Relaxed surfaces of SbPO5 (C2/c)

Miller indices refer to the conventional cell with roughly a = 6.8 Å, b = 8.0 Å, c = 7.0 Å, beta = 115.9°. A slab's termination, or an adsorbate's site, needn't be the most stable one. Unless it was free, the lattice is the bulk crystal's, which may come from another functional.

A (11-2) slab (60 O, 12 P and 12 Sb atoms), relaxed in r2SCAN+rVV10 with the first 28 atoms held:
84
Lattice="5.2563 0 0 1.4325 10.202 0 0 0 34.2601" pbc="T T F"
O 3.308 7.969 14.219
O 5.912 6.827 14.279
O 3.544 5.35 14.915
P 3.744 3.836 14.985
O 2.251 0.403 15.341
O 4.736 0.721 15.288
Sb 1.031 1.968 15.525
Sb 4.376 7.069 15.525
O 5.067 3.533 15.709
O 2.583 3.214 15.762
P 3.574 0.1 16.065
O 5.208 8.787 16.135
O 5.443 6.168 16.831
O 2.84 7.311 16.771
O 0.945 1.824 17.429
O 3.548 0.681 17.489
O 2.613 9.407 18.125
P 2.814 7.892 18.195
O 3.805 4.778 18.498
O 1.32 4.46 18.551
Sb 2.012 0.923 18.735
Sb 5.357 6.024 18.735
O 4.137 7.589 18.919
O 1.652 7.271 18.972
O 2.844 2.642 19.345
P 2.643 4.156 19.275
O 3.079 0.023 20.041
O 0.476 1.166 19.981
O 3.662 4.585 7.312
O 2.21 4.74 7.348
O 1.834 7.2 8.169
P 1.808 5.754 8.556
O 5.607 2.581 8.874
O 5.631 5.378 8.937
O 2.876 2.568 8.969
Sb 2.433 9.151 9.031
Sb 4.212 4.016 9.17
O 2.814 5.383 9.649
P 1.598 2.191 9.732
O 1.648 0.708 9.999
O 6.067 9.375 10.255
O 3.407 8.182 10.376
O 1.575 2.947 11.071
O 4.301 3.94 11.057
O 4.51 1.288 11.643
P 6.059 9.957 11.689
O 4.644 6.553 12.119
O 1.878 6.774 12.101
Sb 5.313 2.99 12.348
Sb 3.374 8.081 12.292
O 4.853 9.41 12.458
O 2.081 9.579 12.456
P 5.942 6.216 12.873
O 0.84 4.702 13.009
O 1.124 2.068 13.62
O 3.767 3.228 13.569
O 5.263 5.924 20.64
O 2.621 4.764 20.691
O 5.548 3.29 21.251
P 0.446 1.776 21.387
O 5.739 8.615 21.804
O 2.968 8.784 21.802
Sb 1.074 5.002 21.913
Sb 4.446 10.113 21.968
O 1.744 1.439 22.142
O 4.51 1.218 22.159
O 1.877 6.704 22.617
P 1.761 8.237 22.571
O 2.087 4.052 23.204
O 4.813 5.045 23.189
O 4.414 10.012 23.884
O 1.754 8.819 24.005
O 4.74 7.284 24.261
P 4.789 5.801 24.528
O 3.573 2.609 24.611
Sb 2.176 3.976 25.09
Sb 5.387 9.043 25.229
O 0.757 2.614 25.323
O 3.512 5.424 25.291
O 0.78 5.411 25.386
P 4.58 2.238 25.704
O 4.554 0.792 26.092
O 4.177 3.252 26.912
O 2.726 3.407 26.948
